Relaxed structures: Pnma Ni2Si(001) on Pna21 CdP2(100)

6 cells of Ni2Si(001) on 4 of CdP2(100), with [010] along [01-1]; the film is strained by +3.5% and −1.0% in the plane and −0.7% along its normal. The learned potential PET-MAD placed the film on the substrate, for up to three pairs of terminations. DFT then relaxed up to 6 Å on each side of the interface, with the rest of the substrate held and the rest of the film rigid, and the same atoms of each slab alone.

The interface (32 Cd, 96 Ni, 64 P and 48 Si atoms), relaxed in r2SCAN+rVV10:
240
Lattice="5.1701 5.4024 0 -10.3401 10.8047 0 0 0 46.08" pbc="T T F"
P -0.648 2.498 6.871
P -5.818 7.901 6.871
P -0.648 7.901 6.871
P -5.818 13.303 6.871
Cd -2.375 6.047 7.156
Cd 2.795 6.047 7.156
Cd -7.545 11.449 7.156
Cd -2.375 11.449 7.156
P -1.759 3.843 8.163
P 3.411 3.843 8.163
P -6.929 9.245 8.163
P -1.759 9.245 8.163
P 0.71 1.497 8.315
P -4.46 6.899 8.315
P 0.71 6.899 8.315
P -4.46 12.302 8.315
P 1.788 3.017 9.421
P -3.382 8.42 9.421
P 1.788 8.42 9.421
P -3.382 13.822 9.421
Cd 0.014 4.845 9.762
Cd -5.156 10.248 9.762
Cd 0.014 10.248 9.762
Cd -5.156 15.65 9.762
Cd -2.582 7.562 11.655
Cd 2.588 7.562 11.655
Cd -7.752 12.965 11.655
Cd -2.582 12.965 11.655
P -0.795 5.72 11.99
P 4.375 5.72 11.99
P -5.965 11.122 11.99
P -0.795 11.122 11.99
P -1.813 4.176 13.114
P 3.357 4.176 13.114
P -6.983 9.579 13.114
P -1.813 9.579 13.114
P 0.772 1.226 13.238
P -4.398 6.628 13.238
P 0.772 6.628 13.238
P -4.398 12.031 13.238
P -3.38 5.085 14.362
P 1.79 5.085 14.362
P -8.55 10.487 14.362
P -3.38 10.487 14.362
Cd 0.003 3.242 14.697
Cd -5.167 8.645 14.697
Cd 0.003 8.645 14.697
Cd -5.167 14.047 14.697
Cd -2.582 5.944 16.615
Cd 2.588 5.943 16.615
Cd -7.752 11.346 16.615
Cd -2.582 11.346 16.615
P -0.795 2.384 16.95
P -5.965 7.786 16.95
P -0.795 7.786 16.95
P -5.965 13.188 16.95
P -1.813 3.927 18.073
P 3.357 3.927 18.073
P -6.983 9.33 18.073
P -1.813 9.33 18.073
P 0.772 1.475 18.198
P -4.398 6.878 18.198
P 0.772 6.877 18.198
P -4.398 12.28 18.198
P 1.79 3.019 19.321
P -3.38 8.421 19.321
P 1.79 8.421 19.321
P -3.38 13.823 19.321
Cd 0.003 4.861 19.656
Cd -5.167 10.264 19.656
Cd 0.003 10.264 19.656
Cd -5.167 15.666 19.656
Cd 2.642 7.51 21.508
Cd -2.614 7.59 21.588
Cd -2.594 12.928 21.553
Cd -7.839 12.972 21.608
P -0.803 5.779 21.834
P -6.085 11.091 21.845
P 4.398 5.702 21.927
P -0.774 11.107 21.956
P -1.701 4.124 22.884
P 3.183 4.27 23.006
P -7.04 9.53 22.99
P -4.498 12.024 23.046
P 0.741 6.731 23.066
P -1.908 9.644 23.094
P 0.798 1.127 23.23
P -4.309 6.519 23.202
P -3.303 4.838 24.183
P 1.672 5.231 24.325
P -3.604 10.464 24.262
P -8.617 10.302 24.359
Cd -5.259 8.441 24.525
Cd -5.421 13.926 24.497
Cd 0.029 3.235 24.589
Cd -0.147 8.659 24.585
Si -2.785 4.723 26.433
Si -3.875 11.253 26.42
Si 0.419 1.228 26.543
Si 3.25 3.747 26.562
Ni 1.549 5.485 26.561
Si -0.218 7.091 26.579
Si -6.606 8.554 26.639
Ni -8.255 10.386 26.555
Ni -1.811 8.887 26.823
Ni -5.487 12.844 26.845
Ni -1.179 2.899 26.864
Ni -4.49 6.323 26.853
Ni 0.558 9.142 27.488
Ni -5.669 10.375 27.545
Ni 1.311 3.033 27.578
Ni 3.869 5.695 27.601
Ni -2.105 6.506 27.634
Ni -3.125 12.97 27.623
Si -0.268 4.716 27.848
Si 2.245 7.312 27.872
Si -3.721 8.198 27.863
Si -1.085 10.813 27.873
Si -7.27 11.972 27.872
Si -4.642 14.667 27.888
Ni -3.268 10.39 28.43
Ni -2.412 4.119 28.649
Ni -5.88 7.671 28.581
Ni -9.326 11.374 28.65
Ni -6.715 14.052 28.735
Ni 0.176 6.83 28.756
Ni -7.582 9.563 29.062
Ni -0.681 2.316 29.234
Ni 1.891 5.049 29.166
Ni -4.127 5.918 29.249
Ni -4.986 12.241 29.232
Ni -1.546 8.617 29.255
Si 0.628 9.099 29.83
Si -5.421 10.011 29.801
Si 1.496 2.791 29.866
Si 4.084 5.486 29.873
Si -1.956 6.382 29.907
Si -2.817 12.72 29.857
Ni -0.388 4.695 30.165
Ni 2.195 7.416 30.182
Ni -3.867 8.342 30.163
Ni -1.277 11.012 30.161
Ni -7.274 11.88 30.172
Ni -4.661 14.604 30.185
Ni -6.297 8.277 31.034
Ni -3.705 10.937 31.015
Ni 0.623 1.029 31.076
Ni 3.179 3.763 31.082
Ni -2.85 4.63 31.073
Ni -0.25 7.365 31.102
Si -1.293 2.975 31.405
Si 1.296 5.669 31.384
Si -4.757 6.592 31.395
Si -2.167 9.283 31.409
Si -8.149 10.143 31.371
Si -5.607 12.882 31.397
Ni 0.888 3.441 32.055
Ni 3.473 6.143 32.055
Ni -2.559 7.043 32.055
Ni 0.026 9.744 32.055
Ni -6.006 10.645 32.055
Ni -3.421 13.346 32.055
Ni -0.836 5.24 32.655
Ni 1.749 7.941 32.655
Ni -4.283 8.841 32.655
Ni -1.698 11.543 32.655
Ni -7.729 12.443 32.655
Ni -5.144 15.144 32.655
Si 0.445 1.155 33.317
Si 3.03 3.856 33.317
Si -3.002 4.756 33.317
Si -0.417 7.457 33.317
Si -6.448 8.358 33.317
Si -3.863 11.059 33.317
Ni -1.121 2.854 33.667
Ni 1.464 5.556 33.667
Ni -4.568 6.456 33.667
Ni -1.982 9.157 33.667
Ni -8.014 10.058 33.667
Ni -5.429 12.759 33.667
Ni 1.298 2.939 34.506
Ni 3.883 5.64 34.506
Ni -2.148 6.54 34.506
Ni 0.437 9.242 34.506
Ni -5.595 10.142 34.506
Ni -3.01 12.843 34.506
Si -0.266 4.629 34.838
Si 2.319 7.331 34.838
Si -3.713 8.231 34.838
Si -1.127 10.932 34.838
Si -7.159 11.832 34.838
Si -4.574 14.534 34.838
Ni -2.455 4.164 35.527
Ni 0.13 6.865 35.527
Ni -5.902 7.766 35.527
Ni -3.317 10.467 35.527
Ni -9.349 11.367 35.527
Ni -6.763 14.069 35.527
Ni -0.724 2.366 36.119
Ni 1.861 5.067 36.119
Ni -4.17 5.968 36.119
Ni -1.585 8.669 36.119
Ni -7.617 9.569 36.119
Ni -5.032 12.271 36.119
Si 1.463 2.822 36.768
Si 4.048 5.523 36.768
Si -1.984 6.424 36.768
Si 0.601 9.125 36.768
Si -5.431 10.025 36.768
Si -2.846 12.726 36.768
Ni -0.442 4.754 37.048
Ni 2.143 7.455 37.048
Ni -3.889 8.355 37.048
Ni -1.303 11.056 37.048
Ni -7.335 11.957 37.048
Ni -4.75 14.658 37.048
Ni 0.556 1.098 38.006
Ni 3.141 3.799 38.006
Ni -2.89 4.699 38.006
Ni -0.305 7.401 38.006
Ni -6.337 8.301 38.006
Ni -3.752 11.002 38.006
Si -1.334 3.038 38.506
Si 1.251 5.739 38.506
Si -4.78 6.639 38.506
Si -2.196 9.34 38.506
Si -8.227 10.241 38.506
Si -5.642 12.942 38.506
Ni 0.857 3.485 38.827
Ni 3.442 6.186 38.827
Ni -2.59 7.086 38.827
Ni -0.005 9.788 38.827
Ni -6.037 10.688 38.827
Ni -3.452 13.389 38.827
Ni -0.888 5.31 39.276
Ni 1.697 8.012 39.276
Ni -4.334 8.912 39.276
Ni -1.749 11.613 39.276
Ni -7.781 12.514 39.276
Ni -5.196 15.215 39.276

The strained slab of Pnma Ni2Si(001) alone (96 Ni and 48 Si atoms), relaxed in r2SCAN+rVV10:
144
Lattice="5.1701 5.4024 0 -10.3401 10.8047 0 0 0 25.92" pbc="T T F"
Si 0.523 1.139 6.546
Si 3.108 3.84 6.546
Si -2.924 4.74 6.546
Si -0.339 7.441 6.546
Si -6.371 8.342 6.546
Si -3.786 11.043 6.546
Ni -1.171 2.871 6.864
Ni 1.414 5.572 6.864
Ni -4.618 6.472 6.864
Ni -2.033 9.174 6.864
Ni -8.064 10.074 6.864
Ni -5.479 12.775 6.864
Ni 1.261 3.029 7.618
Ni 3.847 5.73 7.618
Ni -2.185 6.631 7.618
Ni 0.4 9.332 7.618
Ni -5.632 10.232 7.618
Ni -3.047 12.934 7.618
Si -0.345 4.684 7.92
Si 2.24 7.385 7.92
Si -3.792 8.286 7.92
Si -1.207 10.987 7.92
Si -7.239 11.887 7.92
Si -4.654 14.588 7.92
Ni -2.456 4.136 8.697
Ni 0.129 6.837 8.697
Ni -5.903 7.737 8.697
Ni -3.318 10.438 8.697
Ni -9.35 11.339 8.697
Ni -6.765 14.04 8.697
Ni -0.713 2.333 9.27
Ni 1.872 5.034 9.27
Ni -4.16 5.934 9.27
Ni -1.575 8.635 9.27
Ni -7.606 9.536 9.27
Ni -5.021 12.237 9.27
Si 1.46 2.799 9.893
Si 4.045 5.5 9.893
Si -1.987 6.4 9.893
Si 0.598 9.101 9.893
Si -5.434 10.002 9.893
Si -2.849 12.703 9.893
Ni -0.425 4.707 10.225
Ni 2.16 7.408 10.225
Ni -3.872 8.309 10.225
Ni -1.287 11.01 10.225
Ni -7.319 11.91 10.225
Ni -4.734 14.611 10.225
Ni 0.573 1.05 11.119
Ni 3.158 3.751 11.119
Ni -2.874 4.651 11.119
Ni -0.289 7.352 11.119
Ni -6.321 8.253 11.119
Ni -3.735 10.954 11.119
Si -1.326 2.972 11.447
Si 1.259 5.673 11.447
Si -4.773 6.574 11.447
Si -2.188 9.275 11.447
Si -8.22 10.175 11.447
Si -5.635 12.876 11.447
Ni 0.859 3.434 12.105
Ni 3.444 6.135 12.105
Ni -2.588 7.036 12.105
Ni -0.003 9.737 12.105
Ni -6.035 10.637 12.105
Ni -3.45 13.338 12.105
Ni -0.865 5.232 12.704
Ni 1.72 7.934 12.704
Ni -4.312 8.834 12.704
Ni -1.727 11.535 12.704
Ni -7.759 12.436 12.704
Ni -5.174 15.137 12.704
Si 0.416 1.147 13.367
Si 3.001 3.848 13.367
Si -3.031 4.749 13.367
Si -0.446 7.45 13.367
Si -6.478 8.35 13.367
Si -3.893 11.051 13.367
Ni -1.15 2.847 13.717
Ni 1.435 5.548 13.717
Ni -4.597 6.449 13.717
Ni -2.012 9.15 13.717
Ni -8.044 10.05 13.717
Ni -5.458 12.751 13.717
Ni 1.269 2.932 14.556
Ni 3.854 5.633 14.556
Ni -2.178 6.533 14.556
Ni 0.407 9.234 14.556
Ni -5.625 10.135 14.556
Ni -3.039 12.836 14.556
Si -0.295 4.622 14.888
Si 2.29 7.323 14.888
Si -3.742 8.224 14.888
Si -1.157 10.925 14.888
Si -7.189 11.825 14.888
Si -4.603 14.526 14.888
Ni -2.484 4.157 15.577
Ni 0.101 6.858 15.577
Ni -5.931 7.759 15.577
Ni -3.346 10.46 15.577
Ni -9.378 11.36 15.577
Ni -6.793 14.061 15.577
Ni -0.753 2.359 16.169
Ni 1.832 5.06 16.169
Ni -4.2 5.96 16.169
Ni -1.615 8.662 16.169
Ni -7.646 9.562 16.169
Ni -5.061 12.263 16.169
Si 1.433 2.815 16.817
Si 4.018 5.516 16.817
Si -2.013 6.416 16.817
Si 0.572 9.117 16.817
Si -5.46 10.018 16.817
Si -2.875 12.719 16.817
Ni -0.471 4.746 17.098
Ni 2.114 7.447 17.098
Ni -3.918 8.348 17.098
Ni -1.333 11.049 17.098
Ni -7.364 11.949 17.098
Ni -4.779 14.651 17.098
Ni 0.527 1.09 18.055
Ni 3.112 3.791 18.055
Ni -2.92 4.692 18.055
Ni -0.335 7.393 18.055
Ni -6.366 8.293 18.055
Ni -3.781 10.995 18.055
Si -1.363 3.03 18.556
Si 1.222 5.731 18.556
Si -4.81 6.632 18.556
Si -2.225 9.333 18.556
Si -8.257 10.233 18.556
Si -5.671 12.934 18.556
Ni 0.827 3.477 18.876
Ni 3.412 6.179 18.876
Ni -2.619 7.079 18.876
Ni -0.034 9.78 18.876
Ni -6.066 10.681 18.876
Ni -3.481 13.382 18.876
Ni -0.917 5.303 19.325
Ni 1.668 8.004 19.325
Ni -4.364 8.905 19.325
Ni -1.779 11.606 19.325
Ni -7.81 12.506 19.325
Ni -5.225 15.207 19.325
